Relaxed structures from a DFT study of these cases:
- the reaction C5H7O2* + H2O → Hacac + OH* at a full inhibitor layer of acetylacetone (enol) (bound by Hacac + OH* → C5H7O2* + H2O; 2.8 per nm²) on Cu2O(100) with 5.6 bridging OH per nm² (a model of copper's native oxide)
- H2O adsorbed on a full inhibitor layer of acetylacetone (enol) (bound by Hacac + OH* → C5H7O2* + H2O; 2.8 per nm²) on Cu2O(100) with 5.6 bridging OH per nm² (a model of copper's native oxide)

They can include metastable forms and reference structures, such as a clean host or a free molecule. Learned potentials proposed many of the starting structures, and made any amorphous part.

A slab (C20Cu64H42O45), relaxed in r2SCAN+rVV10 with the first 56 atoms held:
171
Lattice="11.9648 0 0 0 11.9648 0 0 0 30" pbc="T T F"
H 2.984 0.804 6.008
H 8.967 0.816 6.012
H 5.975 3.802 6.002
H 11.955 3.81 6.005
H 2.991 6.791 6.003
H 8.97 6.787 6
H 5.982 9.79 6.003
H 11.963 9.783 6.015
O 5.976 2.989 6.521
O 11.957 2.994 6.521
O 2.989 5.976 6.522
O 8.971 5.975 6.521
O 5.98 8.975 6.521
O 11.962 8.967 6.53
O 2.984 11.954 6.526
O 8.966 11.963 6.525
Cu 1.565 0.014 7.71
Cu 4.402 0.014 7.711
Cu 7.549 0.019 7.712
Cu 10.384 0.017 7.71
Cu 1.411 3.013 7.706
Cu 4.558 3.011 7.706
Cu 7.394 3.013 7.707
Cu 10.54 3.014 7.707
Cu 1.57 6.001 7.707
Cu 4.406 5.999 7.709
Cu 7.552 5.999 7.706
Cu 10.388 6.001 7.708
Cu 1.416 8.988 7.714
Cu 4.563 8.997 7.707
Cu 7.397 8.995 7.708
Cu 10.542 8.988 7.713
O 5.975 0.001 8.656
O 2.984 2.989 8.651
O 8.967 2.991 8.653
O 5.98 5.982 8.652
O 11.962 5.983 8.652
O 2.992 8.972 8.655
O 8.968 8.971 8.656
O 11.957 11.963 8.655
Cu 2.983 1.487 9.713
Cu 5.978 1.505 9.71
Cu 8.969 1.488 9.714
Cu 11.959 1.503 9.708
Cu 2.985 4.491 9.708
Cu 5.98 4.481 9.716
Cu 8.97 4.493 9.71
Cu 11.96 4.482 9.714
Cu 2.989 7.469 9.715
Cu 5.978 7.486 9.708
Cu 8.969 7.469 9.718
Cu 11.961 7.485 9.71
Cu 2.986 10.476 9.71
Cu 5.977 10.463 9.717
Cu 8.969 10.476 9.71
Cu 11.958 10.46 9.715
O 6.073 2.991 10.784
O 11.856 2.991 10.781
O 2.953 5.976 10.787
O 9.035 5.978 10.793
O 0.096 8.971 10.797
O 5.867 8.971 10.795
O 3.03 11.958 10.784
O 8.925 11.963 10.79
Cu 4.535 2.948 11.781
Cu 1.397 2.986 11.815
Cu 4.446 5.972 11.845
Cu 7.515 5.971 11.825
Cu 7.377 8.992 11.835
Cu 10.514 8.961 11.792
Cu 1.515 11.943 11.818
Cu 7.484 0.005 11.928
Cu 10.406 0.02 11.864
Cu 7.54 2.987 11.901
Cu 1.517 5.985 11.927
Cu 10.522 6.006 11.889
Cu 4.517 11.951 11.868
Cu 10.45 3.013 11.96
Cu 1.544 8.92 11.951
Cu 4.465 8.931 11.995
O 2.971 2.931 12.737
O 11.958 0.04 12.839
O 5.979 5.996 12.841
O 8.955 8.992 12.77
O 8.979 2.984 13.044
O 0.034 6.017 12.99
O 5.981 11.959 12.971
O 2.994 8.855 13.1
Cu 2.949 1.402 13.742
Cu 3.073 4.519 13.661
Cu 0.008 1.589 13.821
Cu 6.019 4.441 13.81
Cu 6.076 7.539 13.826
Cu 8.954 7.462 13.78
Cu 11.867 10.438 13.785
Cu 2.983 10.539 13.839
Cu 9.056 10.518 13.788
Cu 5.999 1.607 13.861
Cu 8.951 4.625 13.887
Cu 0.034 7.604 13.93
Cu 11.895 4.469 14.021
Cu 5.966 10.417 14.014
Cu 8.951 1.431 14.078
Cu 2.995 7.372 14.232
O 2.976 0.048 14.992
O 6.045 3.054 15.018
O 8.965 6.099 15.015
O 11.792 9.074 15.015
O 11.942 2.928 15.13
O 3.107 5.69 15.128
O 6.116 8.886 15.124
O 9.051 11.82 15.139
H 3.873 0.048 15.395
H 6.935 3.032 15.425
H 9.855 6.094 15.42
H 0.522 9.305 15.665
O 8.562 2.534 15.943
H 2.567 3.269 15.898
O 11.535 5.638 15.863
O 5.491 11.554 15.856
H 4.282 3.49 16.201
H 1.901 11.096 16.197
H 8.811 9.522 16.283
H 11.693 0.675 16.369
C 0.047 2.783 16.424
C 3.135 5.267 16.361
H 7.403 6.991 16.432
O 3.044 8.195 16.354
C 6.187 8.741 16.417
C 9.077 11.629 16.429
C 3.283 3.795 16.539
H 5.675 6.691 16.512
H 1.395 1.171 16.598
H 10.447 10.026 16.624
H 2.257 9.688 16.662
O 1.58 10.39 16.788
C 0.363 1.402 16.885
C 6.468 7.352 16.878
C 9.399 10.24 16.862
C 11.643 5.184 17.029
C 5.638 11.105 17.022
C 8.59 2.028 17.094
C 11.875 3.818 17.332
C 6.024 9.777 17.322
C 8.864 0.665 17.362
C 3.007 7.517 17.413
C 3.071 6.106 17.457
H 3.132 3.492 17.574
H 5.646 1.078 17.906
H 11.962 7.099 17.899
H 9.22 10.092 17.925
H 0.253 1.279 17.96
H 6.514 7.281 17.964
H 7.319 3.409 18.092
C 5.311 0.071 18.159
C 8.3 2.952 18.249
H 9.034 3.761 18.237
C 11.472 6.161 18.162
H 4.222 0.101 18.271
H 10.404 6.376 18.275
H 8.901 0.362 18.4
H 0.007 3.551 18.376
H 3.073 5.633 18.429
H 6.139 9.519 18.366
C 2.888 8.258 18.721
H 1.917 8.759 18.764
H 3.643 9.046 18.755
H 11.854 5.787 19.111
H 5.746 11.718 19.107
H 8.319 2.451 19.216
H 2.994 7.603 19.584

A slab (C20Cu64H42O45), relaxed in r2SCAN+rVV10 with the first 56 atoms held:
171
Lattice="11.9648 0 0 0 11.9648 0 0 0 30" pbc="T T F"
H 2.984 0.804 6.008
H 8.967 0.816 6.012
H 5.975 3.802 6.002
H 11.955 3.81 6.005
H 2.991 6.791 6.003
H 8.97 6.787 6
H 5.982 9.79 6.003
H 11.963 9.783 6.015
O 5.976 2.989 6.521
O 11.957 2.994 6.521
O 2.989 5.976 6.522
O 8.971 5.975 6.521
O 5.98 8.975 6.521
O 11.962 8.967 6.53
O 2.984 11.954 6.526
O 8.966 11.963 6.525
Cu 1.565 0.014 7.71
Cu 4.402 0.014 7.711
Cu 7.549 0.019 7.712
Cu 10.384 0.017 7.71
Cu 1.411 3.013 7.706
Cu 4.558 3.011 7.706
Cu 7.394 3.013 7.707
Cu 10.54 3.014 7.707
Cu 1.57 6.001 7.707
Cu 4.406 5.999 7.709
Cu 7.552 5.999 7.706
Cu 10.388 6.001 7.708
Cu 1.416 8.988 7.714
Cu 4.563 8.997 7.707
Cu 7.397 8.995 7.708
Cu 10.542 8.988 7.713
O 5.975 0.001 8.656
O 2.984 2.989 8.651
O 8.967 2.991 8.653
O 5.98 5.982 8.652
O 11.962 5.983 8.652
O 2.992 8.972 8.655
O 8.968 8.971 8.656
O 11.957 11.963 8.655
Cu 2.983 1.487 9.713
Cu 5.978 1.505 9.71
Cu 8.969 1.488 9.714
Cu 11.959 1.503 9.708
Cu 2.985 4.491 9.708
Cu 5.98 4.481 9.716
Cu 8.97 4.493 9.71
Cu 11.96 4.482 9.714
Cu 2.989 7.469 9.715
Cu 5.978 7.486 9.708
Cu 8.969 7.469 9.718
Cu 11.961 7.485 9.71
Cu 2.986 10.476 9.71
Cu 5.977 10.463 9.717
Cu 8.969 10.476 9.71
Cu 11.958 10.46 9.715
O 6.016 2.991 10.787
O 11.909 2.99 10.785
O 2.875 5.977 10.793
O 9.092 5.979 10.797
O 0.029 8.968 10.791
O 5.982 8.971 10.794
O 3.078 11.963 10.783
O 8.849 11.962 10.781
Cu 10.352 0.002 11.816
Cu 1.437 2.981 11.838
Cu 4.495 2.975 11.816
Cu 4.392 6.001 11.824
Cu 7.552 5.963 11.799
Cu 1.539 8.964 11.848
Cu 1.536 11.941 11.776
Cu 7.5 3.015 11.875
Cu 10.464 3.001 11.914
Cu 10.495 8.941 11.852
Cu 4.526 8.975 11.915
Cu 7.456 8.957 11.888
Cu 4.543 11.949 11.901
Cu 7.45 0.011 11.968
Cu 10.537 5.941 11.955
Cu 1.479 5.952 12
O 5.978 5.994 12.749
O 11.931 11.963 12.727
O 2.966 2.988 12.837
O 8.988 8.94 12.903
O 3.013 8.964 12.944
O 8.974 3.024 12.968
O 0.015 5.897 13.117
O 5.978 11.951 13.051
Cu 0.069 1.569 13.677
Cu 0.037 10.435 13.726
Cu 3.012 1.436 13.811
Cu 3.069 4.544 13.798
Cu 5.924 4.472 13.768
Cu 6.079 7.506 13.777
Cu 8.983 10.533 13.818
Cu 3.007 10.581 13.834
Cu 5.911 1.632 13.882
Cu 9.02 4.602 13.919
Cu 9.065 7.401 13.899
Cu 0.049 7.575 13.872
Cu 8.856 1.479 14
Cu 3.002 7.43 14.007
Cu 5.995 10.392 14.074
Cu 11.906 4.401 14.219
O 3.042 0.048 15.015
O 5.892 3.112 15.004
O 0.147 9.082 14.966
O 0.057 2.746 15.142
O 3.107 5.883 15.102
O 9.046 6.018 15.113
O 6.123 8.807 15.117
O 8.936 11.904 15.1
H 1.06 9.083 15.328
H 3.933 0.021 15.419
H 6.779 3.107 15.418
H 9.88 5.966 15.61
O 8.45 2.642 15.836
H 11.575 0.294 15.929
O 2.658 8.572 15.862
O 5.557 11.459 15.948
H 1.3 0.63 16.246
H 5.725 6.509 16.311
C 0.026 2.329 16.377
H 2.441 3.684 16.399
H 4.187 3.887 16.434
O 11.539 5.247 16.37
C 3.079 5.703 16.396
C 6.117 8.593 16.405
H 8.684 9.649 16.37
C 8.982 11.761 16.397
H 7.422 6.917 16.47
H 11.371 8.42 16.482
H 10.347 10.168 16.534
C 0.28 0.874 16.573
C 3.247 4.287 16.832
C 6.418 7.192 16.814
H 11.391 6.983 16.948
C 9.326 10.388 16.857
C 8.518 2.18 17.001
C 2.674 8.091 17.024
C 5.56 10.934 17.09
C 8.795 0.823 17.304
C 2.917 6.723 17.313
O 11.189 7.879 17.27
C 5.871 9.576 17.348
C 11.545 4.552 17.423
C 11.769 3.157 17.46
H 0.136 0.568 17.608
H 8.601 4.123 17.867
H 3.22 4.185 17.916
H 6.339 7.054 17.891
H 2.576 10.036 17.888
H 9.262 10.268 17.936
H 4.182 0.251 18.081
C 8.236 3.132 18.134
C 2.345 9.009 18.167
C 5.189 11.823 18.248
H 8.864 0.552 18.349
H 5.867 0.715 18.257
H 7.15 3.207 18.258
H 11.764 2.681 18.431
H 2.925 6.434 18.356
H 1.268 8.926 18.351
H 5.883 9.257 18.381
C 11.312 5.252 18.738
H 10.404 5.854 18.682
H 0.163 5.959 18.914
H 8.668 2.807 19.08
H 2.871 8.733 19.082
H 5.223 11.313 19.209
H 11.248 4.556 19.572

A slab (C20Cu64H40O44), relaxed in r2SCAN+rVV10 with the first 56 atoms held:
168
Lattice="11.9648 0 0 0 11.9648 0 0 0 30" pbc="T T F"
H 2.984 0.804 6.008
H 8.967 0.816 6.012
H 5.975 3.802 6.002
H 11.955 3.81 6.005
H 2.991 6.791 6.003
H 8.97 6.787 6
H 5.982 9.79 6.003
H 11.963 9.783 6.015
O 5.976 2.989 6.521
O 11.957 2.994 6.521
O 2.989 5.976 6.522
O 8.971 5.975 6.521
O 5.98 8.975 6.521
O 11.962 8.967 6.53
O 2.984 11.954 6.526
O 8.966 11.963 6.525
Cu 1.565 0.014 7.71
Cu 4.402 0.014 7.711
Cu 7.549 0.019 7.712
Cu 10.384 0.017 7.71
Cu 1.411 3.013 7.706
Cu 4.558 3.011 7.706
Cu 7.394 3.013 7.707
Cu 10.54 3.014 7.707
Cu 1.57 6.001 7.707
Cu 4.406 5.999 7.709
Cu 7.552 5.999 7.706
Cu 10.388 6.001 7.708
Cu 1.416 8.988 7.714
Cu 4.563 8.997 7.707
Cu 7.397 8.995 7.708
Cu 10.542 8.988 7.713
O 5.975 0.001 8.656
O 2.984 2.989 8.651
O 8.967 2.991 8.653
O 5.98 5.982 8.652
O 11.962 5.983 8.652
O 2.992 8.972 8.655
O 8.968 8.971 8.656
O 11.957 11.963 8.655
Cu 2.983 1.487 9.713
Cu 5.978 1.505 9.71
Cu 8.969 1.488 9.714
Cu 11.959 1.503 9.708
Cu 2.985 4.491 9.708
Cu 5.98 4.481 9.716
Cu 8.97 4.493 9.71
Cu 11.96 4.482 9.714
Cu 2.989 7.469 9.715
Cu 5.978 7.486 9.708
Cu 8.969 7.469 9.718
Cu 11.961 7.485 9.71
Cu 2.986 10.476 9.71
Cu 5.977 10.463 9.717
Cu 8.969 10.476 9.71
Cu 11.958 10.46 9.715
O 3.021 -0.001 10.788
O 6.006 2.991 10.79
O 11.942 2.989 10.79
O 2.962 5.976 10.79
O 9.006 5.979 10.791
O 0.007 8.97 10.79
O 5.965 8.97 10.791
O 8.94 11.962 10.791
Cu 4.503 2.97 11.847
Cu 7.503 5.962 11.847
Cu 1.515 11.939 11.838
Cu 10.409 0 11.885
Cu 1.441 2.993 11.891
Cu 7.503 2.962 11.864
Cu 10.495 2.99 11.918
Cu 1.521 5.975 11.926
Cu 4.43 5.986 11.886
Cu 10.502 5.951 11.866
Cu 1.511 8.948 11.852
Cu 10.473 8.945 11.852
Cu 4.515 8.972 11.914
Cu 7.42 8.974 11.902
Cu 4.52 11.941 11.861
Cu 7.499 11.959 11.925
O 8.986 2.948 12.947
O 2.983 2.987 12.883
O 5.976 5.978 12.872
O 2.997 8.929 12.929
O 8.958 8.961 12.898
O 11.955 11.951 12.866
O 0.014 5.931 12.959
O 5.993 11.918 12.958
Cu 3.042 1.417 13.823
Cu 0.081 1.53 13.845
Cu 6.03 4.411 13.822
Cu 9.042 7.39 13.838
Cu 0.045 10.384 13.815
Cu 3.001 10.532 13.841
Cu 5.978 1.565 13.855
Cu 3.079 4.526 13.867
Cu 8.996 4.552 13.856
Cu 0.003 7.544 13.851
Cu 6.037 7.514 13.865
Cu 9.088 10.504 13.872
Cu 9.063 1.411 13.999
Cu 0.051 4.394 14.014
Cu 3.06 7.39 13.981
Cu 5.977 10.37 13.998
O 3.056 0.009 15.005
O 6.058 3.011 15.013
O 9.08 5.987 15.026
O 0.076 8.988 15.011
O 0.144 2.866 15.149
O 3.147 5.883 15.147
O 6.072 8.858 15.16
O 9.154 11.859 15.152
H 6.957 2.979 15.4
H 9.98 5.956 15.41
H 0.974 8.958 15.398
H 3.947 11.944 15.409
O 8.614 2.568 15.834
O 2.642 8.572 15.808
O 5.594 11.543 15.845
O 11.628 5.547 15.868
H 1.751 1.118 16.434
C 0.377 2.744 16.426
H 4.727 4.126 16.423
C 3.402 5.797 16.423
H 7.742 7.127 16.386
C 6.382 8.77 16.424
H 10.75 10.113 16.446
C 9.394 11.761 16.431
H 0.072 0.645 16.499
H 3.035 3.718 16.596
H 6.064 6.68 16.591
H 9.063 9.671 16.555
C 0.784 1.384 16.878
C 3.794 4.443 16.905
C 6.812 7.421 16.888
C 9.796 10.405 16.903
C 8.928 2.189 16.99
C 11.876 5.128 17.026
C 2.967 8.202 16.963
C 5.949 11.169 16.99
C 9.315 0.863 17.31
C 0.282 3.794 17.326
C 3.345 6.876 17.291
C 6.345 9.844 17.299
H 6.149 1.203 17.686
H 9.101 4.185 17.706
H 3.203 10.197 17.655
H 0.837 1.312 17.963
H 3.903 4.41 17.989
H 0.48 6.947 17.959
H 6.945 7.386 17.969
H 9.87 10.355 17.988
C 5.894 0.226 18.096
C 8.83 3.205 18.098
H 10.745 6.545 18.14
C 2.893 9.233 18.059
C 11.753 6.124 18.151
H 9.565 0.654 18.341
H 3.606 6.674 18.322
H 6.64 9.64 18.32
H 7.787 3.26 18.428
H 0.496 3.557 18.36
H 1.849 9.333 18.373
H 4.865 0.282 18.467
H 3.494 8.973 18.93
H 6.549 11.945 18.932
H 9.449 2.954 18.959
H 11.958 5.694 19.13

A slab (C15Cu64H34O43), relaxed in r2SCAN+rVV10 with the first 56 atoms held:
156
Lattice="11.9648 0 0 0 11.9648 0 0 0 30" pbc="T T F"
H 2.984 0.804 6.008
H 8.967 0.816 6.012
H 5.975 3.802 6.002
H 11.955 3.81 6.005
H 2.991 6.791 6.003
H 8.97 6.787 6
H -0.001 9.783 6.015
H 5.982 9.79 6.003
O 5.976 2.989 6.521
O 11.957 2.994 6.521
O 2.989 5.976 6.522
O 8.971 5.975 6.521
O 5.98 8.975 6.521
O 11.962 8.967 6.53
O 2.984 11.954 6.526
O 8.966 11.963 6.525
Cu 1.565 0.014 7.71
Cu 4.402 0.014 7.711
Cu 7.549 0.019 7.712
Cu 10.384 0.017 7.71
Cu 1.411 3.013 7.706
Cu 4.558 3.011 7.706
Cu 7.394 3.013 7.707
Cu 10.54 3.014 7.707
Cu 1.57 6.001 7.706
Cu 4.406 5.999 7.708
Cu 7.552 5.999 7.706
Cu 10.388 6.001 7.708
Cu 1.416 8.988 7.714
Cu 4.563 8.997 7.706
Cu 7.397 8.995 7.708
Cu 10.542 8.988 7.713
O 5.975 0.001 8.656
O 2.984 2.988 8.651
O 8.967 2.99 8.653
O 5.98 5.982 8.652
O 11.962 5.983 8.652
O 2.992 8.972 8.655
O 8.968 8.971 8.656
O 11.957 11.963 8.655
Cu 2.983 1.487 9.714
Cu 5.978 1.505 9.71
Cu 8.969 1.488 9.714
Cu 11.958 1.503 9.708
Cu 2.985 4.491 9.708
Cu 5.98 4.481 9.716
Cu 8.97 4.493 9.71
Cu 11.96 4.482 9.714
Cu 2.989 7.469 9.715
Cu 5.978 7.486 9.708
Cu 8.969 7.469 9.718
Cu 11.961 7.485 9.71
Cu 2.986 10.476 9.71
Cu 5.977 10.464 9.717
Cu 8.969 10.476 9.71
Cu 11.958 10.46 9.715
O 6.005 2.988 10.795
O 11.951 2.987 10.793
O 2.913 5.978 10.783
O 9.014 5.978 10.785
O 0.037 8.972 10.795
O 5.941 8.971 10.788
O 3.052 11.962 10.791
O 8.917 11.962 10.788
Cu 4.419 5.944 11.822
Cu 7.503 5.928 11.823
Cu 10.492 8.932 11.844
Cu 1.533 11.934 11.819
Cu 7.488 0.007 11.941
Cu 1.459 3.013 11.891
Cu 4.503 3.002 11.863
Cu 7.505 2.991 11.873
Cu 10.502 3.005 11.926
Cu 1.439 5.989 11.88
Cu 10.487 5.983 11.884
Cu 7.42 8.947 11.869
Cu 1.523 8.967 11.887
Cu 4.512 8.966 11.94
Cu 10.404 11.948 11.854
Cu 4.541 11.962 11.877
O 5.956 5.914 12.809
O 11.959 11.908 12.821
O 2.988 3.045 12.911
O 8.958 8.913 12.861
O 8.991 3.004 12.959
O 11.946 6.001 12.991
O 3.006 8.96 12.988
O 5.996 11.937 12.998
Cu 0.066 1.527 13.744
Cu 6.047 7.48 13.748
Cu 3.053 1.462 13.835
Cu 5.992 4.397 13.833
Cu 0.036 10.383 13.833
Cu 9.007 10.501 13.775
Cu 5.992 1.595 13.878
Cu 2.889 4.591 13.897
Cu 9.047 4.592 13.904
Cu 2.866 7.388 13.925
Cu 9.034 7.378 13.865
Cu 0.012 7.619 13.885
Cu 3.037 10.56 13.885
Cu 8.97 1.454 13.996
Cu 11.937 4.424 13.998
Cu 6.004 10.383 14.031
O 3.117 0.049 15.022
O 6.019 3.029 15.049
O 0.096 2.853 15.066
O 2.761 5.98 15.117
O 9.116 6.014 15.101
O 6.068 8.794 15.078
O 0.052 9.037 15.102
O 9.056 11.852 15.071
H 4.018 0.039 15.401
H 6.911 3.021 15.446
H 1.855 5.951 15.467
H 10.017 6.013 15.471
H 0.921 9.035 15.525
O 8.646 2.579 15.868
O 11.856 5.565 15.936
O 5.7 11.47 15.926
H 11.675 0.583 16.283
H 1.436 0.912 16.332
C 0.211 2.645 16.344
H 5.073 6.597 16.261
H 6.838 6.646 16.336
C 5.898 8.553 16.349
H 8.474 9.631 16.349
H 10.215 9.871 16.394
C 9.071 11.665 16.362
C 0.467 1.231 16.738
C 5.924 7.11 16.727
C 9.263 10.249 16.788
C 8.713 2.088 17.021
C 11.883 5.022 17.076
C 5.599 10.934 17.059
C 8.941 0.715 17.294
C 0.113 3.642 17.304
C 5.707 9.541 17.3
H 0.455 1.095 17.818
H 5.873 6.97 17.805
H 9.24 10.139 17.871
H 4.369 0.397 18.04
H 8.994 3.966 17.982
C 8.481 3.024 18.179
H 7.41 3.245 18.233
H 10.736 6.449 18.154
H 0.504 6.7 18.247
C 5.317 11.849 18.221
H 8.991 0.417 18.332
H 6.092 0.653 18.251
H 0.182 3.318 18.333
C 11.693 5.931 18.262
H 5.598 9.204 18.322
H 8.801 2.61 19.135
H 11.717 5.406 19.215
H 5.272 11.33 19.177
